Relaxed structures from a DFT study of an O vacancy near the interface of SiO2 on the polar faces of 4H-SiC

They can include metastable forms and reference structures, such as a clean host or a free molecule. Learned potentials proposed many of the starting structures, and made any amorphous part.

A periodic cell (C182H16O125Si240, charge +2), relaxed in HSE06:
563
Lattice="10.6704 11.089 0 -11.524 11.089 0 -0.8096 0.6209 25.9901" pbc="T T T"
C 4.056 4.636 0.523
C 3.632 15.722 0.511
C -7.926 7.626 0.638
C 3.165 7.624 0.642
C 0.967 5.3 0.737
C -4.946 6.862 0.715
C 6.153 6.863 0.715
C -2.837 9.039 0.694
C 8.273 9.031 0.712
C -3.56 12.135 0.745
C 7.536 12.133 0.743
C -6.597 12.732 0.677
C 4.505 12.722 0.657
C 0.545 16.39 0.735
C 1.886 2.381 0.777
C -1.085 3.052 0.804
C -1.917 6.068 0.821
C 0.177 8.29 0.815
C -5.79 9.822 0.788
C 5.303 9.816 0.794
C -8.777 10.559 0.77
C 2.315 10.559 0.774
C -0.676 11.204 0.782
C 10.425 11.201 0.781
C 1.459 13.47 0.775
C -1.508 14.143 0.808
C -4.491 14.981 0.789
C 6.604 14.977 0.791
C -2.338 17.158 0.814
C -0.244 19.379 0.816
Si 2.748 5.854 1.186
Si 3.2 13.986 1.243
Si 2.326 16.941 1.18
Si -6.221 8.088 1.341
Si 4.874 8.086 1.344
Si -4.065 10.33 1.287
Si 7.032 10.326 1.282
Si -7.903 13.992 1.257
Si -5.789 16.22 1.305
Si 5.308 16.216 1.303
Si 0.604 3.579 1.399
Si -2.363 4.319 1.404
Si -0.23 6.585 1.448
Si -3.248 7.325 1.352
Si 1.891 8.819 1.355
Si -1.122 9.501 1.38
Si -7.064 11.044 1.374
Si 4.032 11.042 1.371
Si -10.065 11.75 1.392
Si 1.032 11.751 1.394
Si -4.926 13.268 1.363
Si 6.168 13.262 1.359
Si 0.183 14.67 1.4
Si -2.786 15.412 1.4
Si -0.652 17.674 1.446
Si -3.671 18.411 1.357
Si 1.468 19.907 1.353
Si -1.543 20.588 1.388
Si -1.892 12.456 1.514
Si 9.205 12.453 1.51
C 2.749 5.842 3.136
C 2.324 16.931 3.131
C -3.223 7.321 3.236
C -6.22 8.073 3.223
C 4.876 8.071 3.226
C 1.903 8.804 3.241
C -4.064 10.313 3.201
C 7.033 10.311 3.2
C 4.034 11.035 3.249
C -4.929 13.24 3.247
C 6.166 13.238 3.245
C -7.906 13.989 3.178
C 3.194 13.986 3.169
C -5.797 16.2 3.204
C 5.3 16.199 3.202
C -3.649 18.407 3.24
C 1.478 19.894 3.24
C 0.618 3.608 3.276
C -2.363 4.356 3.274
C -0.223 6.571 3.299
C -1.102 9.52 3.263
C -7.063 11.036 3.251
C -10.055 11.756 3.271
C 1.041 11.756 3.271
C -1.922 12.477 3.345
C 9.175 12.475 3.344
C 0.193 14.698 3.275
C -2.789 15.447 3.272
C -0.648 17.66 3.298
C -1.525 20.609 3.268
Si 2.339 4.127 3.83
Si 4.446 6.341 3.828
Si -4.506 8.571 3.837
Si 6.59 8.571 3.839
Si -6.215 14.477 3.848
Si 4.882 14.474 3.846
Si 1.916 15.214 3.825
Si 4.021 17.429 3.825
Si 0.209 1.894 3.927
Si -0.654 4.843 3.898
Si -3.661 5.594 3.855
Si 1.496 7.071 3.857
Si -1.518 7.803 3.89
Si -7.492 9.306 3.868
Si 3.605 9.307 3.87
Si 0.616 10.025 3.883
Si -2.371 10.75 3.903
Si 8.724 10.749 3.904
Si -5.354 11.518 3.865
Si 5.743 11.516 3.866
Si -8.341 12.268 3.862
Si 2.758 12.267 3.861
Si -0.215 12.984 3.927
Si -3.225 13.723 3.895
Si 7.869 13.72 3.895
Si -1.079 15.933 3.896
Si -4.087 16.684 3.858
Si 1.071 18.16 3.854
Si -1.944 18.892 3.892
Si 0.19 21.114 3.884
C 2.342 4.125 5.74
C -3.656 5.595 5.747
C 4.452 6.342 5.733
C -4.508 8.564 5.737
C 6.589 8.564 5.738
C -6.212 14.469 5.748
C 4.886 14.468 5.746
C 1.918 15.213 5.736
C -4.083 16.684 5.75
C 4.026 17.431 5.729
C 1.067 18.161 5.75
C 0.2 1.895 5.801
C -0.655 4.848 5.776
C 1.493 7.072 5.752
C -1.514 7.806 5.773
C -7.49 9.303 5.763
C 3.606 9.303 5.764
C 0.621 10.027 5.777
C -2.373 10.753 5.783
C 8.723 10.752 5.784
C -5.354 11.505 5.758
C 5.742 11.504 5.758
C -8.34 12.261 5.765
C 2.758 12.26 5.763
C -0.225 12.985 5.8
C -3.227 13.72 5.775
C 7.869 13.719 5.775
C -1.081 15.937 5.775
C -1.94 18.895 5.774
C 0.194 21.117 5.779
Si 0.639 3.627 6.381
Si -2.371 4.359 6.371
Si 2.762 5.843 6.383
Si -0.216 6.577 6.37
Si -3.233 7.324 6.358
Si -6.213 8.064 6.365
Si 4.884 8.066 6.37
Si 1.908 8.796 6.389
Si -1.085 9.529 6.395
Si -4.081 10.275 6.389
Si 7.013 10.276 6.396
Si -7.061 11.025 6.384
Si 4.037 11.024 6.39
Si -10.043 11.755 6.402
Si 1.057 11.755 6.401
Si -1.943 12.483 6.38
Si 9.15 12.482 6.385
Si -4.938 13.227 6.372
Si 6.158 13.224 6.377
Si -7.912 13.981 6.384
Si 3.187 13.979 6.385
Si 0.215 14.716 6.378
Si -2.796 15.45 6.37
Si -5.795 16.201 6.359
Si 5.302 16.198 6.357
Si 2.337 16.931 6.379
Si -0.643 17.667 6.368
Si -3.661 18.416 6.361
Si 1.48 19.885 6.386
Si -1.515 20.618 6.398
C -0.212 6.581 8.248
C -3.235 7.329 8.236
C -5.798 16.201 8.245
C 5.3 16.199 8.242
C -0.638 17.67 8.246
C -3.663 18.421 8.238
C 0.645 3.627 8.26
C -2.366 4.356 8.252
C 2.76 5.841 8.283
C -6.21 8.061 8.263
C 4.886 8.063 8.268
C -9.189 8.796 8.28
C 1.908 8.795 8.281
C -1.083 9.533 8.282
C -4.081 10.277 8.286
C 7.013 10.278 8.289
C -7.062 11.02 8.287
C 4.035 11.019 8.289
C -10.044 11.758 8.295
C 1.055 11.757 8.293
C -1.944 12.478 8.255
C 9.15 12.478 8.258
C -4.942 13.215 8.26
C 6.154 13.213 8.26
C -7.91 13.974 8.287
C 3.188 13.972 8.285
C 0.22 14.716 8.257
C -2.792 15.446 8.251
C 2.334 16.929 8.278
C -1.512 20.623 8.284
Si -1.057 3.104 8.845
Si -1.933 6.112 8.821
Si -1.48 14.194 8.84
Si -4.531 14.95 8.825
Si 6.565 14.943 8.832
Si -2.36 17.206 8.819
Si 1.053 5.346 8.908
Si -4.932 6.826 8.882
Si -7.909 7.562 8.909
Si 3.19 7.565 8.915
Si 0.202 8.298 8.898
Si -2.795 9.039 8.888
Si -5.789 9.778 8.903
Si 5.309 9.782 8.921
Si -8.766 10.52 8.906
Si 2.335 10.52 8.914
Si -11.763 11.264 8.903
Si -0.659 11.264 8.9
Si -3.644 12.006 8.896
Si 7.446 12.005 8.913
Si -6.642 12.741 8.923
Si 4.457 12.738 8.938
Si -9.615 13.49 8.919
Si 1.486 13.488 8.919
Si -7.49 15.698 8.914
Si 3.608 15.694 8.912
Si 0.627 16.434 8.903
Si -5.36 17.921 8.886
Si -0.229 19.389 8.896
Si -3.228 20.134 8.9
C -1.044 3.09 10.706
C -1.933 6.117 10.672
C -1.47 14.181 10.702
C -4.539 14.942 10.685
C 6.556 14.933 10.684
C -2.361 17.209 10.668
C 1.052 5.341 10.82
C -4.931 6.827 10.782
C -7.903 7.564 10.817
C 3.194 7.564 10.824
C 0.197 8.291 10.791
C -2.792 9.034 10.789
C -5.786 9.778 10.819
C 5.309 9.779 10.829
C -8.77 10.521 10.807
C 2.33 10.52 10.805
C -11.765 11.272 10.795
C -0.665 11.27 10.794
C -3.641 12.009 10.816
C 7.45 12.008 10.824
C -9.615 13.497 10.828
C 1.483 13.495 10.825
C -7.485 15.696 10.825
C 3.612 15.694 10.82
C 0.626 16.429 10.813
C -5.358 17.917 10.786
C -0.23 19.383 10.789
C -3.229 20.131 10.795
C -6.642 12.738 10.868
C 4.454 12.734 10.869
Si -2.366 4.35 11.087
Si -2.783 15.445 11.083
Si -1.514 1.423 11.445
Si 0.6 3.622 11.449
Si -5.326 5.085 11.383
Si -0.257 6.559 11.396
Si -3.215 7.288 11.382
Si -9.2 8.79 11.414
Si 1.9 8.796 11.418
Si -1.074 9.539 11.387
Si -4.062 10.265 11.378
Si 7.019 10.277 11.437
Si -7.078 10.993 11.432
Si -10.058 11.766 11.399
Si 1.051 11.762 11.402
Si -1.924 12.515 11.438
Si 6.177 13.25 11.448
Si -4.912 13.259 11.396
Si 0.181 14.707 11.444
Si -5.756 16.187 11.386
Si 2.338 16.925 11.443
Si -0.683 17.647 11.385
Si -3.641 18.387 11.382
Si -1.512 20.629 11.387
Si 2.761 5.843 11.451
Si -6.199 8.048 11.452
Si 4.901 8.057 11.466
Si 4.024 10.994 11.482
Si -7.929 13.996 11.492
Si 3.175 13.985 11.495
C -2.36 4.335 12.811
C -2.785 15.423 12.808
C -5.281 5.076 13.265
C -0.287 6.53 13.302
C -3.198 7.264 13.282
C -9.215 8.794 13.292
C 1.878 8.791 13.296
C -1.08 9.554 13.259
C -4.058 10.26 13.309
C 7.019 10.275 13.327
C -10.046 11.762 13.257
C 1.051 11.762 13.26
C -5.705 16.164 13.271
C 2.355 16.942 13.348
C -0.714 17.617 13.286
C -3.623 18.352 13.279
C -1.508 20.642 13.255
C -1.518 1.448 13.419
C 0.561 3.625 13.403
C 2.781 5.854 13.359
C -6.182 8.048 13.399
C 4.919 8.044 13.415
C 4.021 10.973 13.409
C -1.935 12.54 13.416
C -4.895 13.265 13.407
C 6.192 13.264 13.383
C 0.137 14.711 13.396
C -7.07 10.975 13.45
C -7.942 14.01 13.462
C 3.154 14.005 13.458
Si -5.332 11.506 13.623
Si -0.909 4.789 13.842
Si -3.462 5.425 13.789
Si -1.503 7.811 13.844
Si -1.322 15.881 13.831
Si -3.882 16.524 13.786
Si -1.929 18.9 13.837
Si -2.745 2.876 13.868
Si -6.549 6.284 13.912
Si 4.546 6.291 13.928
Si 1.419 7.07 13.899
Si -10.486 10.039 13.872
Si 0.622 10.043 13.88
Si -2.341 10.782 13.914
Si 8.727 10.771 13.921
Si -3.137 13.972 13.869
Si 0.99 18.15 13.881
Si 0.214 1.875 13.973
Si 2.236 4.199 14.036
Si -4.443 8.497 13.952
Si 6.665 8.522 13.958
Si -7.546 9.178 14.045
Si 3.556 9.208 14.04
Si 5.744 11.516 13.969
Si 2.736 12.23 13.961
Si -8.381 12.251 13.958
Si -0.191 12.961 13.982
Si -6.188 14.512 13.961
Si 4.917 14.499 13.959
Si 1.819 15.277 14.028
C -2.38 4.401 15.13
C -2.795 15.488 15.127
H 0.824 18.232 15.324
H 1.269 7.131 15.35
O -6.323 6.172 15.542
O -1.578 7.955 15.475
O -10.437 10.205 15.519
O 0.656 10.213 15.524
O -2.392 10.53 15.541
O -1.98 19.027 15.466
O 0.414 1.662 15.632
O 4.752 6.12 15.567
O -4.129 8.595 15.582
O 6.996 8.553 15.588
O 8.74 10.508 15.552
O 5.646 11.538 15.586
O -8.584 12.099 15.58
O 2.518 12.111 15.591
O -0.005 12.747 15.645
O -5.982 14.71 15.586
O 5.061 14.726 15.59
O 1.548 15.562 15.642
O 1.992 4.474 15.661
O -7.761 8.924 15.671
O 3.32 8.915 15.656
Si -2.623 9.02 16.113
Si -3.032 20.088 16.115
H -2.4 4.442 16.215
Si -10.025 11.633 16.188
Si 1.095 11.628 16.216
H -2.805 15.527 16.213
Si -6.356 15.97 16.523
Si 4.734 16.012 16.513
H -1.171 12.889 16.996
H -0.729 1.801 17.074
Si 2.391 5.111 17.099
O 2.484 6.717 17.121
Si -8.089 8.212 17.108
Si 3.082 8.237 17.123
Si 5.798 11.85 17.149
Si 1.932 16.213 17.079
O 1.911 17.833 17.075
O 7.017 12.89 17.332
O -7.664 15.555 17.415
O 3.423 15.693 17.4
O -6.797 12.834 17.502
O -4.853 5.29 17.646
O -4.25 12.764 17.604
O -2.38 8.987 17.683
O 4.457 12.547 17.747
O -5.299 16.336 17.684
O -2.761 20.032 17.68
O -6.66 8.054 17.849
O 4.54 8.201 17.805
O -5.374 10.358 17.791
O -9.902 11.524 17.79
O 1.206 11.481 17.816
O -1.601 12.607 17.814
O -1.085 1.597 17.947
O 6.081 10.419 17.867
Si -5.536 11.927 18.015
O -9.026 9.127 18.064
O 2.063 9.076 18.061
O 1.492 4.566 18.33
O 1.047 15.66 18.31
Si -2.913 13.236 18.438
Si 8.169 13.279 18.396
O -2.399 3.814 18.537
O -2.834 14.853 18.526
Si -5.619 8.951 18.646
Si 5.582 9.09 18.648
O -2.147 6.518 18.741
O -2.61 17.565 18.71
Si -2.712 8.021 18.933
Si 1.469 10.308 18.934
Si -9.621 10.372 18.907
Si -7.147 13.537 18.934
Si -3.126 19.091 18.933
O -4.335 8.074 18.986
Si 4.12 13.305 19.143
O -4.736 19.179 19.055
Si -5.252 5.042 19.239
O 2.562 13.707 19.267
Si -5.675 16.194 19.288
O -8.652 13.649 19.386
O 5.053 14.574 19.403
Si -2.435 5.107 19.511
O -6.188 14.654 19.513
Si -2.838 16.165 19.495
O -6.261 12.107 19.618
Si 1.464 14.815 19.643
Si 1.776 3.736 19.697
O 0.055 10.02 19.657
H 4.356 17.015 19.708
H -6.692 17.134 19.741
O -0.291 21.167 19.726
O -3.245 12.525 19.847
O 7.743 12.568 19.784
O -6.224 9.476 20.048
O 4.865 9.571 19.994
O -8.488 10.828 20.021
O -3.919 5.278 20.125
O 2.504 10.65 20.149
O -4.317 16.291 20.149
O 0.426 3.042 20.211
O 0.111 14.114 20.191
O -2.425 19.7 20.236
O -2.113 8.681 20.261
O 4.514 12.258 20.294
Si -6.958 10.814 20.513
O -1.733 15.956 20.637
O -1.376 4.891 20.703
Si 4.046 10.769 20.678
Si -1.002 9.704 20.836
O 2.017 15.787 20.843
Si -1.419 20.805 20.838
O 2.386 4.655 20.896
Si -0.591 3.63 21.348
O 9.243 10.998 21.305
Si 8.22 12.259 21.289
Si -0.9 14.735 21.304
O -1.789 11.004 21.398
Si -2.756 12.293 21.366
O -1.619 2.48 21.773
O 1.037 6.693 21.774
O -1.92 13.601 21.784
O 0.649 17.832 21.753
O -6.558 11.108 22.016
O -0.245 8.995 22.068
O -0.674 20.121 22.098
Si 1.624 5.25 22.213
O 4.493 10.679 22.229
O 6.896 12.006 22.197
Si 1.267 16.386 22.159
O -4.11 12.155 22.255
O 0.379 4.225 22.52
O 0.027 15.361 22.483
Si 0.188 7.63 22.784
Si -0.226 18.736 22.775
Si 5.605 11.521 23.074
Si -5.424 11.659 23.071
O -1.132 6.791 23.235
O -1.537 17.874 23.219
O 2.518 5.504 23.528
O 2.148 16.629 23.488
O 4.788 12.658 23.847
O -6.246 12.703 23.942
O -2.262 4.456 24.126
O 1.143 7.921 24.058
O -2.68 15.551 24.129
O 0.723 19.012 24.059
O -4.971 10.584 24.158
O -7.44 14.794 24.238
O 3.664 14.785 24.231
O -1.33 2.033 24.345
O -6.008 5.985 24.334
O -7.155 8.182 24.28
O -4.413 8.23 24.31
O 3.93 8.182 24.288
O -8.704 10.114 24.341
O -2.42 10.415 24.349
O 6.159 10.648 24.3
O -1.738 13.132 24.344
O -6.458 17.082 24.329
O -4.851 19.335 24.305
O 2.378 10.116 24.353
O -11.092 11.249 24.353
O -0.009 11.227 24.36
O -8.875 12.657 24.378
O 2.188 12.667 24.384
O -2.816 21.472 24.357
Si -1.509 5.871 24.502
Si -1.922 16.968 24.495
Si -7.856 16.271 24.631
Si 3.259 16.266 24.616
Si -5.776 7.506 24.842
Si 5.314 7.516 24.84
Si -8.649 8.561 24.782
Si 2.438 8.564 24.785
Si -3.805 9.68 24.823
Si 7.312 9.676 24.849
Si -7.453 13.312 24.799
Si 3.64 13.291 24.763
Si -9.591 11.316 24.919
Si 1.493 11.318 24.924
Si -1.466 11.635 24.915
Si 9.636 11.628 24.91
Si -2.297 3.119 25.073
Si -2.706 14.214 25.076
O -0.098 5.665 25.316
O -0.517 16.757 25.314
O -2.546 6.755 25.381
O -4.041 13.207 25.359
O 7.025 13.227 25.358
O -2.961 17.856 25.372
H 0.996 3.013 25.673
H -0.647 8.862 25.711
H 4.464 10.447 25.692
H -6.629 10.455 25.685
H 0.566 14.099 25.671
H -5.27 15.591 25.684
H 5.828 15.586 25.687
H -1.074 19.954 25.713
